Relaxed structures from a DFT study of interstitial H near the interface of pseudomorphic Si0.5Ge0.5 on Si(001)

They can include metastable forms and reference structures, such as a clean host or a free molecule. Learned potentials proposed many of the starting structures, and made any amorphous part.

A periodic cell (Ge60HSi180, charge -1), relaxed in r2SCAN:
241
Lattice="12.174 0 0 0 12.174 0 0 0 33.1968" pbc="T T T"
Ge 7.909 0.597 0.702
Si 11.589 1.819 0.686
Si 3.044 3.024 0.741
Si 6.674 4.267 0.683
Ge 10.344 5.473 0.678
Ge 1.833 6.672 0.726
Si 5.465 7.966 0.698
Ge 9.116 9.164 0.711
Ge 0.626 10.313 0.71
Si 4.267 11.573 0.736
Ge 0.024 0.023 2.121
Si 3.653 1.21 2.121
Ge 7.251 2.455 2.118
Ge 10.996 3.63 2.109
Si 2.415 4.819 2.121
Ge 6.075 6.111 2.063
Ge 9.785 7.319 2.138
Si 1.228 8.499 2.133
Si 4.892 9.764 2.106
Si 8.481 10.963 2.135
Si 1.863 0.617 3.522
Si 5.445 1.794 3.525
Ge 9.127 3.044 3.529
Si 0.626 4.26 3.528
Ge 4.23 5.478 3.508
Ge 7.899 6.732 3.535
Si 11.635 7.883 3.525
Ge 3.056 9.151 3.516
Si 6.682 10.365 3.518
Ge 10.318 11.559 3.516
Si 6.081 0.001 4.906
Ge 1.224 2.43 4.948
Ge 4.863 3.622 4.949
Si 0.024 6.068 4.894
Si 3.648 7.309 4.907
Si 7.286 8.566 4.903
Ge 10.993 9.704 4.913
Si 2.467 11.007 4.911
Ge 9.725 1.214 4.997
Ge 8.498 4.875 4.97
Si 7.85 0.619 6.332
Ge 1.844 6.666 6.315
Ge 5.474 7.908 6.295
Ge 9.122 9.095 6.327
Ge 0.646 10.422 6.338
Si 4.267 11.6 6.282
Si 11.576 1.819 6.379
Si 3.038 3.059 6.368
Si 6.687 4.223 6.357
Ge 10.395 5.481 6.351
Ge 3.659 1.219 7.748
Si 7.264 2.417 7.72
Si 10.992 3.629 7.729
Si 2.463 4.855 7.747
Ge 1.206 8.529 7.74
Ge 4.855 9.783 7.703
Ge 8.551 10.992 7.728
Si 0.009 0.042 7.788
Ge 6.085 6.056 7.755
Si 9.724 7.283 7.758
Si 5.486 1.868 9.147
Ge 9.13 3.017 9.081
Si 4.245 5.449 9.148
Si 7.926 6.696 9.121
Si 10.383 11.553 9.144
Si 1.822 0.624 9.164
Ge 0.631 4.243 9.158
Ge 11.529 7.91 9.181
Ge 3.039 9.159 9.18
Ge 6.702 10.372 9.153
Si 4.832 3.646 10.531
Ge 8.518 4.873 10.515
Si 2.407 11.003 10.54
Ge 6.111 0.066 10.578
Ge 9.742 1.187 10.554
Si 1.267 2.421 10.573
Si 0.039 6.084 10.559
Ge 3.666 7.27 10.578
Ge 7.323 8.5 10.561
Si 10.921 9.759 10.556
Ge 6.663 4.228 11.945
Ge 10.375 5.497 11.938
Ge 0.592 10.368 11.939
Si 7.939 0.622 12.009
Ge 11.608 1.811 11.972
Si 3.055 3.051 11.959
Si 1.827 6.649 11.962
Si 5.501 7.887 11.961
Si 9.13 9.187 11.96
Ge 4.22 11.607 11.954
Ge 1.213 8.484 13.342
Ge 4.903 9.728 13.333
Si 3.647 1.26 13.359
Si 7.328 2.434 13.364
Ge 10.959 3.664 13.402
Si 2.438 4.858 13.354
Ge 6.063 6.082 13.407
Ge 9.703 7.342 13.359
Si 8.572 10.986 13.36
Si 12.16 12.156 13.387
Si 0.642 4.287 14.749
Ge 1.829 0.615 14.751
Ge 5.487 1.833 14.773
Si 9.09 3.079 14.757
Si 4.219 5.452 14.789
Si 7.913 6.676 14.783
Ge 11.528 7.98 14.81
Ge 3.077 9.074 14.773
Ge 6.742 10.387 14.773
Si 10.363 11.574 14.765
Ge 9.727 1.251 16.143
Si 6.099 0.015 16.203
Ge 1.235 2.488 16.182
Si 4.87 3.671 16.175
Si 8.518 4.875 16.157
Ge 0.009 6.082 16.179
Si 3.659 7.25 16.19
Ge 7.326 8.5 16.194
Si 10.953 9.824 16.221
Ge 2.482 10.94 16.19
Si 11.554 1.889 17.54
Si 6.699 4.273 17.532
Si 0.648 10.294 17.546
Si 7.912 0.611 17.562
Si 3.092 3.04 17.572
Si 10.323 5.469 17.552
Si 1.853 6.676 17.576
Si 5.459 7.896 17.561
Si 9.16 9.152 17.579
Si 4.302 11.577 17.579
H 10.623 11.607 17.748
Si 11.921 12.086 18.734
Si 3.624 1.201 18.943
Si 7.292 2.442 18.906
Si 10.949 3.671 18.928
Si 2.449 4.852 18.929
Si 6.09 6.082 18.919
Si 9.742 7.305 18.91
Si 1.239 8.496 18.925
Si 4.861 9.727 18.923
Si 8.525 10.965 18.931
Si 1.706 0.574 20.188
Si 5.466 1.826 20.272
Si 9.122 3.038 20.278
Si 0.612 4.254 20.286
Si 4.267 5.475 20.289
Si 7.916 6.698 20.277
Si 11.569 7.907 20.278
Si 3.039 9.138 20.292
Si 6.688 10.341 20.272
Si 10.307 11.554 20.342
Si 1.22 2.4 21.609
Si 4.868 3.646 21.646
Si 8.519 4.868 21.638
Si 0.005 6.085 21.641
Si 3.656 7.308 21.643
Si 7.301 8.522 21.64
Si 2.413 10.991 21.607
Si 6.076 12.171 21.633
Si 9.727 1.224 21.666
Si 10.955 9.727 21.66
Si 7.895 0.608 23.005
Si 11.571 1.833 22.996
Si 3.026 3.038 22.986
Si 6.694 4.26 23.003
Si 10.349 5.475 22.998
Si 1.828 6.697 23.003
Si 5.48 7.911 23.004
Si 9.127 9.117 23.007
Si 0.616 10.349 22.995
Si 4.241 11.566 22.983
Si 12.168 0 24.354
Si 3.644 1.217 24.351
Si 7.296 2.433 24.367
Si 10.959 3.652 24.361
Si 2.434 4.864 24.357
Si 6.085 6.085 24.365
Si 9.735 7.295 24.367
Si 1.219 8.525 24.36
Si 4.864 9.745 24.351
Si 8.517 10.953 24.359
Si 1.821 0.612 25.715
Si 5.467 1.825 25.719
Si 9.13 3.04 25.72
Si 0.608 4.267 25.722
Si 4.257 5.474 25.721
Si 7.911 6.687 25.729
Si 11.564 7.914 25.72
Si 3.045 9.131 25.718
Si 6.69 10.344 25.717
Si 10.344 11.565 25.718
Si 9.738 1.215 27.084
Si 1.216 2.438 27.079
Si 4.866 3.649 27.083
Si 8.52 4.86 27.088
Si -0.001 6.091 27.085
Si 3.65 7.304 27.077
Si 7.301 8.519 27.081
Si 10.953 9.74 27.082
Si 2.433 10.96 27.074
Si 6.082 12.172 27.076
Si 7.906 0.607 28.439
Si 11.568 1.827 28.442
Si 3.041 3.046 28.443
Si 6.693 4.252 28.447
Si 10.347 5.476 28.445
Si 1.827 6.702 28.444
Si 5.475 7.906 28.437
Si 9.125 9.131 28.443
Si 0.61 10.353 28.436
Si 4.257 11.566 28.437
Si 0.011 0.004 29.802
Si 3.65 1.217 29.802
Si 7.298 2.425 29.811
Si 10.96 3.65 29.806
Si 2.438 4.875 29.804
Si 6.08 6.081 29.802
Si 9.73 7.302 29.803
Si 1.218 8.533 29.801
Si 4.867 9.734 29.791
Si 8.517 10.96 29.805
Si 1.836 0.606 31.175
Si 5.465 1.826 31.173
Si 9.131 3.036 31.163
Si 0.619 4.255 31.163
Si 4.26 5.479 31.176
Si 7.899 6.695 31.164
Si 11.561 7.919 31.151
Si 3.049 9.134 31.163
Si 6.684 10.348 31.157
Si 10.355 11.573 31.153
Si 9.767 1.221 32.525
Si 1.237 2.435 32.539
Si 4.847 3.648 32.544
Si 8.487 4.855 32.511
Si 0.006 6.092 32.494
Si 3.668 7.319 32.528
Si 7.278 8.523 32.519
Si 10.955 9.747 32.504
Si 2.472 10.958 32.535
Si 6.057 12.164 32.522

A periodic cell (Ge60HSi180, charge +1), relaxed in HSE06:
241
Lattice="12.174 0 0 0 12.174 0 0 0 33.1968" pbc="T T T"
Ge 7.906 0.598 0.691
Si 11.589 1.819 0.675
Si 3.042 3.022 0.733
Si 6.67 4.267 0.671
Ge 10.342 5.473 0.667
Ge 1.832 6.67 0.717
Si 5.462 7.97 0.688
Ge 9.114 9.165 0.703
Ge 0.626 10.311 0.701
Si 4.266 11.574 0.728
Ge 6.073 6.113 2.05
Ge 0.026 0.023 2.11
Si 3.652 1.209 2.111
Ge 7.247 2.455 2.107
Ge 10.996 3.63 2.097
Si 2.413 4.816 2.11
Ge 9.787 7.32 2.128
Si 1.229 8.498 2.123
Si 4.893 9.767 2.095
Si 8.478 10.965 2.125
Si 1.864 0.618 3.511
Si 5.442 1.792 3.514
Ge 9.126 3.045 3.517
Si 0.627 4.259 3.516
Ge 4.229 5.477 3.495
Ge 7.898 6.734 3.522
Si 11.639 7.881 3.515
Ge 3.057 9.153 3.506
Si 6.681 10.368 3.506
Ge 10.317 11.56 3.504
Si 6.081 0.001 4.894
Ge 1.224 2.43 4.939
Ge 4.862 3.621 4.938
Si 0.027 6.066 4.88
Si 3.648 7.308 4.894
Si 7.287 8.57 4.887
Ge 10.996 9.704 4.899
Si 2.469 11.009 4.899
Ge 9.725 1.215 4.987
Ge 8.496 4.877 4.959
Si 7.848 0.621 6.32
Si 6.686 4.221 6.347
Ge 10.398 5.479 6.337
Ge 1.846 6.662 6.304
Ge 5.477 7.909 6.278
Ge 9.125 9.092 6.313
Ge 0.647 10.426 6.327
Si 4.268 11.603 6.269
Si 11.577 1.818 6.37
Si 3.037 3.06 6.359
Ge 3.661 1.221 7.736
Si 7.264 2.418 7.707
Si 10.995 3.629 7.716
Si 2.466 4.854 7.739
Ge 6.088 6.059 7.739
Si 9.727 7.28 7.745
Ge 1.206 8.528 7.726
Ge 4.856 9.783 7.689
Ge 8.556 10.993 7.71
Si 0.011 0.044 7.778
Si 5.488 1.873 9.134
Ge 9.132 3.018 9.067
Ge 0.632 4.241 9.148
Si 4.251 5.454 9.134
Si 7.932 6.693 9.107
Ge 6.707 10.373 9.136
Si 10.385 11.552 9.13
Si 1.823 0.629 9.15
Ge 11.531 7.905 9.171
Ge 3.039 9.156 9.167
Ge 9.742 1.184 10.54
Si 4.846 3.657 10.513
Ge 8.521 4.873 10.506
Ge 7.331 8.499 10.543
Si 10.915 9.755 10.539
Si 2.409 11.006 10.518
Ge 6.121 0.07 10.56
Si 1.271 2.42 10.564
Si 0.04 6.079 10.553
Ge 3.663 7.267 10.571
Si 3.064 3.08 11.926
Ge 6.673 4.226 11.944
Ge 10.377 5.494 11.937
Si 5.514 7.872 11.939
Si 9.132 9.188 11.949
Ge 0.59 10.372 11.912
Ge 4.223 11.614 11.928
Si 7.942 0.625 12.002
Ge 11.606 1.81 11.962
Si 1.825 6.634 11.959
Si 3.685 1.3 13.303
Ge 1.2 8.489 13.316
Ge 4.931 9.729 13.293
Si 8.571 10.985 13.346
Si 7.345 2.43 13.368
Ge 10.962 3.657 13.404
Si 2.438 4.851 13.361
Ge 6.062 6.078 13.406
Ge 9.691 7.343 13.355
Si 12.156 12.145 13.371
Ge 1.836 0.703 14.665
Ge 3.106 9 14.719
Ge 5.495 1.847 14.77
Si 9.104 3.072 14.775
Si 0.64 4.271 14.757
Si 4.216 5.45 14.79
Si 7.91 6.661 14.787
Ge 11.543 7.935 14.803
Ge 6.75 10.379 14.765
Si 10.357 11.57 14.758
Ge 2.814 11.062 15.923
Si 6.13 0.022 16.184
Ge 9.729 1.229 16.159
Ge 1.228 2.475 16.211
Si 4.871 3.677 16.179
Si 8.513 4.865 16.169
Ge 0.001 6.057 16.197
Si 3.655 7.234 16.213
Ge 7.295 8.483 16.189
Si 10.866 9.761 16.171
H 1.456 10.786 16.861
Si 6.692 4.271 17.542
Si 7.91 0.613 17.579
Si 11.549 1.836 17.579
Si 3.088 3.067 17.577
Si 10.312 5.452 17.567
Si 1.835 6.684 17.583
Si 5.45 7.882 17.576
Si 9.11 9.126 17.591
Si 4.373 11.598 17.621
Si 0.308 10.27 17.776
Si 3.653 1.237 18.94
Si 7.291 2.446 18.92
Si 10.937 3.65 18.944
Si 6.085 6.074 18.936
Si 9.736 7.29 18.928
Si 4.867 9.713 18.937
Si 8.499 10.957 18.94
Si 12.116 0.049 19.002
Si 2.442 4.868 18.951
Si 1.208 8.473 18.979
Si 1.827 0.608 20.301
Si 5.479 1.833 20.301
Si 9.11 3.042 20.298
Si 0.6 4.257 20.291
Si 4.264 5.476 20.306
Si 7.907 6.694 20.292
Si 11.54 7.885 20.321
Si 3.036 9.143 20.305
Si 6.684 10.338 20.304
Si 10.296 11.571 20.336
Si 6.076 -0.001 21.654
Si 9.707 1.23 21.68
Si 1.208 2.436 21.655
Si 4.865 3.652 21.666
Si 8.512 4.87 21.656
Si 12.167 6.068 21.672
Si 3.648 7.306 21.655
Si 7.3 8.515 21.659
Si 10.942 9.732 21.663
Si 2.424 10.961 21.666
Si 7.89 0.606 23.03
Si 11.555 1.826 23.015
Si 3.034 3.044 23.015
Si 6.69 4.261 23.02
Si 10.336 5.469 23.022
Si 1.822 6.695 23.016
Si 5.472 7.913 23.016
Si 9.12 9.124 23.023
Si 0.595 10.347 23.017
Si 4.254 11.569 23.017
Si 12.162 0 24.375
Si 3.643 1.22 24.374
Si 7.292 2.436 24.382
Si 10.949 3.648 24.38
Si 2.429 4.87 24.374
Si 6.08 6.087 24.376
Si 9.733 7.299 24.378
Si 1.209 8.521 24.373
Si 4.863 9.739 24.372
Si 8.512 10.953 24.379
Si 1.817 0.612 25.729
Si 5.467 1.827 25.734
Si 9.124 3.038 25.736
Si 0.602 4.265 25.732
Si 4.254 5.475 25.732
Si 7.907 6.691 25.735
Si 11.558 7.913 25.734
Si 3.036 9.131 25.727
Si 6.686 10.344 25.733
Si 10.338 11.564 25.735
Si 9.733 1.215 27.096
Si 1.213 2.439 27.088
Si 4.864 3.651 27.092
Si 8.516 4.864 27.093
Si 12.168 6.089 27.093
Si 3.643 7.304 27.083
Si 7.297 8.518 27.09
Si 10.949 9.74 27.092
Si 2.429 10.959 27.082
Si 6.079 12.172 27.087
Si 7.902 0.606 28.447
Si 11.565 1.827 28.447
Si 3.039 3.046 28.447
Si 10.342 5.476 28.449
Si 1.822 6.7 28.448
Si 5.469 7.905 28.44
Si 9.12 9.131 28.449
Si 0.607 10.353 28.441
Si 4.253 11.565 28.442
Si 6.691 4.254 28.451
Si 0.009 0.004 29.803
Si 3.646 1.218 29.801
Si 7.295 2.427 29.811
Si 10.957 3.651 29.807
Si 2.436 4.875 29.804
Si 6.076 6.081 29.802
Si 9.726 7.302 29.804
Si 1.215 8.532 29.801
Si 4.864 9.734 29.79
Si 8.514 10.96 29.807
Si 11.558 7.919 31.146
Si 10.353 11.573 31.149
Si 1.835 0.606 31.172
Si 5.461 1.827 31.169
Si 9.128 3.036 31.159
Si 0.618 4.254 31.159
Si 4.257 5.479 31.173
Si 7.895 6.695 31.16
Si 3.046 9.134 31.158
Si 6.679 10.348 31.153
Si 9.767 1.221 32.517
Si 1.236 2.435 32.532
Si 4.843 3.647 32.538
Si 8.482 4.854 32.503
Si 0.005 6.092 32.484
Si 3.667 7.32 32.521
Si 7.275 8.524 32.511
Si 10.954 9.747 32.496
Si 2.473 10.958 32.528
Si 6.053 12.164 32.513

A periodic cell (Ge60HSi180, charge +1), relaxed in HSE06:
241
Lattice="12.174 0 0 0 12.174 0 0 0 33.1968" pbc="T T T"
Ge 7.907 0.598 0.692
Si 11.59 1.819 0.676
Si 3.043 3.022 0.734
Si 6.671 4.268 0.672
Ge 10.343 5.473 0.669
Ge 1.833 6.67 0.718
Si 5.463 7.969 0.689
Ge 9.114 9.165 0.704
Ge 0.627 10.312 0.702
Si 4.266 11.574 0.728
Ge 0.024 0.023 2.111
Si 3.651 1.209 2.111
Ge 7.247 2.456 2.108
Ge 10.996 3.629 2.099
Si 2.411 4.816 2.112
Ge 6.072 6.113 2.051
Ge 9.785 7.32 2.129
Si 1.227 8.498 2.124
Si 4.892 9.767 2.095
Si 8.476 10.964 2.127
Si 1.862 0.62 3.511
Si 5.441 1.794 3.515
Ge 9.124 3.046 3.519
Si 0.624 4.261 3.518
Ge 4.227 5.479 3.496
Ge 7.896 6.735 3.524
Si 11.636 7.883 3.516
Ge 3.055 9.155 3.506
Si 6.678 10.368 3.508
Ge 10.314 11.561 3.506
Si 6.078 0.003 4.894
Ge 1.221 2.432 4.94
Ge 4.859 3.623 4.939
Si 0.021 6.069 4.882
Si 3.644 7.31 4.895
Si 7.282 8.57 4.89
Ge 10.992 9.705 4.901
Si 2.466 11.012 4.899
Ge 9.721 1.217 4.989
Ge 8.493 4.878 4.961
Si 7.843 0.623 6.322
Si 6.682 4.224 6.348
Ge 10.391 5.484 6.341
Ge 1.84 6.667 6.304
Ge 5.47 7.909 6.282
Ge 9.118 9.096 6.314
Ge 0.643 10.431 6.326
Si 4.264 11.607 6.268
Si 11.573 1.821 6.37
Si 3.033 3.063 6.36
Ge 3.655 1.222 7.737
Si 7.256 2.42 7.708
Si 10.99 3.632 7.717
Si 2.459 4.858 7.737
Ge 6.078 6.058 7.744
Si 9.715 7.286 7.749
Ge 1.2 8.533 7.726
Ge 4.851 9.788 7.687
Ge 8.548 10.995 7.714
Si 0.006 0.048 7.779
Si 5.481 1.874 9.137
Ge 9.124 3.022 9.065
Ge 0.627 4.247 9.148
Si 4.239 5.452 9.139
Si 7.917 6.704 9.112
Ge 6.697 10.377 9.14
Si 10.379 11.556 9.13
Si 1.817 0.631 9.151
Ge 11.522 7.913 9.168
Ge 3.033 9.167 9.164
Ge 9.732 1.189 10.538
Si 4.823 3.649 10.519
Ge 8.51 4.879 10.501
Si 0.036 6.089 10.548
Si 10.91 9.762 10.542
Si 2.401 11.011 10.524
Ge 6.107 0.072 10.567
Si 1.266 2.426 10.562
Ge 3.663 7.279 10.562
Ge 7.311 8.507 10.555
Si 3.05 3.057 11.949
Ge 6.654 4.237 11.93
Ge 10.367 5.508 11.926
Si 1.824 6.657 11.944
Si 9.122 9.195 11.947
Ge 0.584 10.373 11.92
Ge 4.212 11.614 11.941
Si 7.935 0.627 12
Ge 11.6 1.816 11.953
Si 5.489 7.892 11.958
Si 3.647 1.268 13.346
Si 7.31 2.438 13.347
Si 2.447 4.874 13.332
Ge 1.218 8.496 13.327
Ge 4.886 9.737 13.329
Si 8.558 10.988 13.349
Ge 10.954 3.668 13.386
Ge 6.055 6.085 13.401
Ge 9.687 7.352 13.353
Si 12.154 12.162 13.367
Ge 1.82 0.61 14.728
Si 9.069 3.104 14.733
Si 0.639 4.325 14.711
Si 10.363 11.561 14.743
Ge 5.479 1.839 14.772
Si 4.212 5.459 14.786
Si 7.903 6.676 14.78
Ge 11.539 7.964 14.79
Ge 3.064 9.079 14.784
Ge 6.734 10.385 14.762
Ge 9.65 1.231 16.09
Ge 1.273 2.522 16.12
Si 6.084 0.008 16.19
Si 4.863 3.678 16.172
Si 8.502 4.878 16.159
Ge 0.012 6.087 16.186
Si 3.658 7.253 16.193
Ge 7.309 8.5 16.187
Si 10.931 9.793 16.189
Ge 2.456 10.956 16.2
Si 11.447 2.154 17.337
Si 6.686 4.277 17.535
Si 10.308 5.494 17.545
Si 7.878 0.611 17.576
Si 3.086 3.057 17.581
Si 1.86 6.671 17.579
Si 5.456 7.89 17.568
Si 9.147 9.145 17.569
Si 0.612 10.265 17.553
Si 4.3 11.56 17.58
H 11.907 0.86 18.135
Si 3.674 1.211 18.92
Si 7.285 2.452 18.911
Si 2.457 4.86 18.945
Si 6.089 6.081 18.928
Si 9.74 7.316 18.924
Si 1.232 8.473 18.943
Si 4.874 9.722 18.928
Si 8.508 10.954 18.921
Si 10.917 3.723 18.971
Si 0.095 11.877 19.16
Si 1.893 0.608 20.344
Si 5.481 1.831 20.296
Si 9.1 3.036 20.295
Si 0.622 4.259 20.292
Si 4.275 5.473 20.304
Si 7.915 6.695 20.284
Si 11.568 7.888 20.294
Si 3.051 9.124 20.294
Si 6.695 10.335 20.294
Si 10.29 11.532 20.349
Si 6.09 12.169 21.646
Si 9.734 1.226 21.668
Si 1.209 2.435 21.664
Si 4.873 3.649 21.662
Si 8.518 4.871 21.654
Si 0.004 6.073 21.664
Si 3.659 7.299 21.656
Si 7.308 8.512 21.654
Si 10.954 9.7 21.677
Si 2.458 10.93 21.684
Si 7.908 0.601 23.017
Si 11.563 1.821 23.023
Si 3.045 3.042 23.015
Si 6.698 4.258 23.018
Si 10.347 5.467 23.015
Si 1.832 6.691 23.014
Si 5.483 7.907 23.015
Si 9.123 9.109 23.03
Si 0.609 10.34 23.022
Si 4.281 11.559 23.027
Si 3.652 1.214 24.372
Si 7.306 2.43 24.374
Si 10.956 3.648 24.379
Si 2.436 4.866 24.375
Si 6.089 6.082 24.376
Si 9.74 7.287 24.383
Si 1.219 8.513 24.377
Si 4.88 9.729 24.378
Si 8.523 10.949 24.375
Si 12.172 12.167 24.378
Si 1.827 0.608 25.729
Si 5.479 1.823 25.729
Si 9.131 3.034 25.735
Si 0.61 4.261 25.733
Si 4.262 5.472 25.731
Si 7.914 6.684 25.738
Si 11.566 7.908 25.736
Si 3.046 9.127 25.729
Si 6.7 10.339 25.736
Si 10.346 11.559 25.735
Si 9.74 1.211 27.095
Si 1.219 2.435 27.088
Si 4.873 3.647 27.089
Si 8.522 4.858 27.096
Si 0.001 6.084 27.095
Si 3.65 7.299 27.085
Si 7.307 8.513 27.092
Si 10.955 9.735 27.093
Si 2.437 10.955 27.083
Si 6.086 12.169 27.086
Si 7.908 0.604 28.447
Si 11.571 1.824 28.447
Si 3.046 3.043 28.445
Si 1.828 6.697 28.449
Si 5.476 7.903 28.441
Si 0.613 10.35 28.441
Si 4.26 11.563 28.442
Si 6.696 4.25 28.452
Si 10.348 5.472 28.451
Si 9.128 9.128 28.452
Si 0.014 0.001 29.804
Si 3.651 1.215 29.801
Si 7.299 2.424 29.813
Si 10.961 3.647 29.808
Si 2.441 4.871 29.804
Si 6.08 6.078 29.803
Si 9.731 7.299 29.806
Si 1.219 8.529 29.802
Si 4.868 9.731 29.79
Si 8.519 10.958 29.807
Si 11.562 7.917 31.148
Si 1.838 0.604 31.173
Si 5.464 1.826 31.17
Si 9.132 3.034 31.16
Si 0.622 4.252 31.159
Si 4.261 5.478 31.174
Si 7.898 6.694 31.161
Si 3.05 9.133 31.159
Si 6.683 10.347 31.153
Si 10.356 11.572 31.15
Si 9.768 1.22 32.519
Si 1.238 2.433 32.533
Si 4.845 3.646 32.539
Si 8.485 4.853 32.504
Si 0.007 6.09 32.486
Si 3.669 7.319 32.522
Si 7.277 8.522 32.512
Si 10.955 9.746 32.497
Si 2.475 10.957 32.529
Si 6.054 12.162 32.514
